Relaxed structures: Cmcm TlI(010) on Pm-3m LaAlO3(110)

4 cells of TlI(010) on 5 of LaAlO3(110), with [001] along [1-10]; the film is strained by +2.7% and +2.4% in the plane and −1.0% along its normal. The learned potential PET-MAD placed the film on the substrate, for up to three pairs of terminations. DFT then relaxed up to 6 Å on each side of the interface, with the rest of the substrate held and the rest of the film rigid, and the same atoms of each slab alone.

The interface (35 Al, 24 I, 35 La, 105 O and 24 Tl atoms), relaxed in r2SCAN+rVV10:
223
Lattice="0 5.3384 0 -18.8742 0 0 0 0 50.4" pbc="T T F"
O -16.986 4.324 6.778
O -13.211 4.324 6.778
O -9.436 4.324 6.778
O -5.662 4.324 6.778
O -1.887 4.324 6.778
O -15.099 2.528 7.678
O -11.324 2.528 7.678
O -7.549 2.528 7.678
O -3.774 2.528 7.678
O 0.001 2.528 7.678
La -15.099 5.275 7.742
La -11.324 5.275 7.742
La -7.549 5.275 7.742
La -3.774 5.275 7.742
La 0.001 5.275 7.742
Al -16.985 2.824 7.851
Al -13.21 2.824 7.851
Al -9.436 2.824 7.851
Al -5.661 2.824 7.851
Al -1.886 2.824 7.851
O -16.985 1.278 8.986
O -13.21 1.278 8.986
O -9.436 1.278 8.986
O -5.661 1.278 8.986
O -1.886 1.278 8.986
O -16.987 3.895 9.304
O -13.212 3.895 9.304
O -9.437 3.895 9.304
O -5.662 3.895 9.304
O -1.887 3.895 9.304
Al -16.986 0.003 10.461
O -15.099 0.019 10.462
Al -13.211 0.003 10.461
O -11.324 0.019 10.462
Al -9.436 0.003 10.461
O -7.549 0.019 10.462
Al -5.661 0.003 10.461
O -3.775 0.019 10.462
Al -1.887 0.003 10.461
O 0 0.019 10.462
La -15.101 2.647 10.487
La -11.326 2.647 10.487
La -7.551 2.647 10.487
La -3.777 2.647 10.487
La -0.002 2.647 10.487
O -16.986 1.38 11.755
O -13.211 1.38 11.755
O -9.436 1.38 11.755
O -5.662 1.38 11.755
O -1.887 1.38 11.755
O -16.985 4.064 11.87
O -13.21 4.064 11.87
O -9.435 4.064 11.87
O -5.66 4.064 11.87
O -1.885 4.064 11.87
La -15.099 0 13.138
La -11.325 0 13.138
La -7.55 0 13.138
La -3.775 0 13.138
La 0 0 13.138
Al -16.987 2.669 13.138
O -15.099 2.669 13.138
Al -13.212 2.669 13.138
O -11.325 2.669 13.138
Al -9.437 2.669 13.138
O -7.55 2.669 13.138
Al -5.662 2.669 13.138
O -3.775 2.669 13.138
Al -1.887 2.669 13.138
O 0 2.669 13.138
O -16.987 1.335 14.472
O -13.212 1.335 14.472
O -9.437 1.335 14.472
O -5.662 1.335 14.472
O -1.887 1.335 14.472
O -16.987 4.004 14.472
O -13.212 4.004 14.472
O -9.437 4.004 14.472
O -5.662 4.004 14.472
O -1.887 4.004 14.472
Al -16.987 0 15.807
O -15.099 0 15.807
Al -13.212 0 15.807
O -11.325 0 15.807
Al -9.437 0 15.807
O -7.55 0 15.807
Al -5.662 0 15.807
O -3.775 0 15.807
Al -1.887 0 15.807
O 0 0 15.807
La -15.099 2.669 15.807
La -11.325 2.669 15.807
La -7.55 2.669 15.807
La -3.775 2.669 15.807
La 0 2.669 15.807
O -16.987 1.335 17.142
O -13.212 1.335 17.142
O -9.437 1.335 17.142
O -5.662 1.335 17.142
O -1.887 1.335 17.142
O -16.987 4.004 17.142
O -13.212 4.004 17.142
O -9.437 4.004 17.142
O -5.662 4.004 17.142
O -1.887 4.004 17.142
La -15.099 0 18.476
La -11.325 0 18.476
La -7.55 0 18.476
La -3.775 0 18.476
La 0 0 18.476
Al -16.987 2.669 18.476
O -15.099 2.669 18.476
Al -13.212 2.669 18.476
O -11.325 2.669 18.476
Al -9.437 2.669 18.476
O -7.55 2.669 18.476
Al -5.662 2.669 18.476
O -3.775 2.669 18.476
Al -1.887 2.669 18.476
O 0 2.669 18.476
O -16.988 4.079 19.739
O -13.213 4.073 19.741
O -9.436 4.066 19.744
O -5.664 4.07 19.742
O -1.885 4.08 19.738
O -16.983 1.399 19.889
O -13.206 1.392 19.884
O -9.439 1.384 19.875
O -5.664 1.388 19.879
O -1.895 1.399 19.889
La -11.321 2.642 21.138
La -7.553 2.641 21.132
La -3.779 2.649 21.138
La -15.097 2.651 21.136
La -0.001 2.655 21.134
Al -16.987 0.001 21.168
O -15.097 0.025 21.166
O -11.321 0.015 21.165
O -7.552 0.023 21.162
O -3.778 0.018 21.167
O 0 0.035 21.163
Al -13.211 5.331 21.163
Al -9.438 5.324 21.156
Al -5.662 5.329 21.16
Al -1.888 5.337 21.168
O -16.987 3.882 22.298
O -13.203 3.873 22.304
O -9.429 3.863 22.311
O -5.681 3.871 22.306
O -1.887 3.878 22.297
O -16.985 1.226 22.694
O -13.21 1.226 22.674
O -9.439 1.23 22.655
O -5.659 1.229 22.664
O -1.891 1.225 22.693
Al -16.984 2.808 23.723
Al -13.205 2.791 23.739
Al -5.67 2.786 23.747
Al -1.892 2.805 23.724
O -15.099 2.574 23.836
O -3.776 2.568 23.839
O 0 2.588 23.832
Al -9.434 2.772 23.768
O -11.327 2.525 23.866
O -7.546 2.501 23.881
La -15.06 5.296 23.929
La -11.285 5.29 23.905
La -7.574 5.291 23.881
La -3.821 5.294 23.93
La -0.006 5.301 23.94
O -9.424 4.216 24.843
O -16.972 4.24 24.866
O -13.174 4.223 24.858
O -5.702 4.222 24.852
O -1.912 4.238 24.863
I -9.577 1.267 26.999
I -4.851 1.231 27.136
Tl -7.228 3.773 27.088
I -14.265 1.205 27.159
I -0.108 1.165 27.219
Tl -11.917 3.79 27.159
Tl -16.611 3.801 27.335
Tl -2.47 3.796 27.313
I -7.321 3.854 30.512
Tl -9.694 1.194 30.608
I -12.119 3.855 30.564
Tl -4.967 1.185 30.705
I -16.814 3.86 30.733
I -2.66 3.86 30.713
Tl -14.44 1.18 30.754
Tl -0.268 1.172 30.825
Tl -14.454 3.85 33.546
Tl -9.735 3.85 33.546
Tl -5.017 3.85 33.546
Tl -0.298 3.85 33.546
I -16.813 1.181 33.895
I -12.094 1.181 33.895
I -7.376 1.181 33.895
I -2.657 1.181 33.895
I -14.453 3.849 36.848
I -9.735 3.849 36.848
I -5.016 3.849 36.848
I -0.298 3.849 36.848
Tl -16.813 1.18 37.196
Tl -12.094 1.18 37.196
Tl -7.376 1.18 37.196
Tl -2.657 1.18 37.196
Tl -16.825 3.851 39.955
Tl -12.106 3.851 39.955
Tl -7.388 3.851 39.955
Tl -2.669 3.851 39.955
I -14.461 1.183 40.248
I -9.743 1.183 40.248
I -5.024 1.183 40.248
I -0.306 1.183 40.248
I -16.822 3.854 43.266
I -12.103 3.854 43.266
I -7.385 3.854 43.266
I -2.666 3.854 43.266
Tl -14.46 1.171 43.54
Tl -9.742 1.171 43.54
Tl -5.023 1.171 43.54
Tl -0.304 1.171 43.54

The strained slab of Cmcm TlI(010) alone (24 I and 24 Tl atoms), relaxed in r2SCAN+rVV10:
48
Lattice="0 5.3384 0 -18.8742 0 0 0 0 30.24" pbc="T T F"
Tl -16.792 3.837 7.005
Tl -12.076 3.838 7.006
Tl -7.357 3.838 7.01
Tl -2.636 3.838 7.006
I -14.436 1.178 7.25
I -4.997 1.178 7.248
I -0.277 1.177 7.249
I -9.719 1.178 7.251
I -16.792 3.846 10.251
I -12.076 3.846 10.252
I -7.356 3.846 10.256
I -2.635 3.846 10.252
Tl -14.435 1.177 10.543
Tl -9.718 1.177 10.544
Tl -4.997 1.177 10.542
Tl -0.278 1.177 10.543
Tl -14.428 3.845 13.3
Tl -9.71 3.845 13.3
Tl -4.991 3.845 13.3
Tl -0.273 3.845 13.3
I -16.787 1.176 13.649
I -12.069 1.176 13.649
I -7.35 1.176 13.649
I -2.632 1.176 13.649
I -14.428 3.845 16.602
I -9.709 3.845 16.602
I -4.991 3.845 16.602
I -0.272 3.845 16.602
Tl -16.787 1.176 16.95
Tl -12.069 1.176 16.95
Tl -7.35 1.176 16.95
Tl -2.631 1.176 16.95
Tl -16.799 3.847 19.709
Tl -12.081 3.847 19.709
Tl -7.362 3.847 19.709
Tl -2.644 3.847 19.709
I -14.436 1.179 20.002
I -9.718 1.179 20.002
I -4.999 1.179 20.002
I -0.28 1.179 20.002
I -16.796 3.85 23.02
I -12.078 3.85 23.02
I -7.359 3.85 23.02
I -2.641 3.85 23.02
Tl -14.435 1.167 23.294
Tl -9.716 1.167 23.294
Tl -4.998 1.167 23.294
Tl -0.279 1.167 23.294
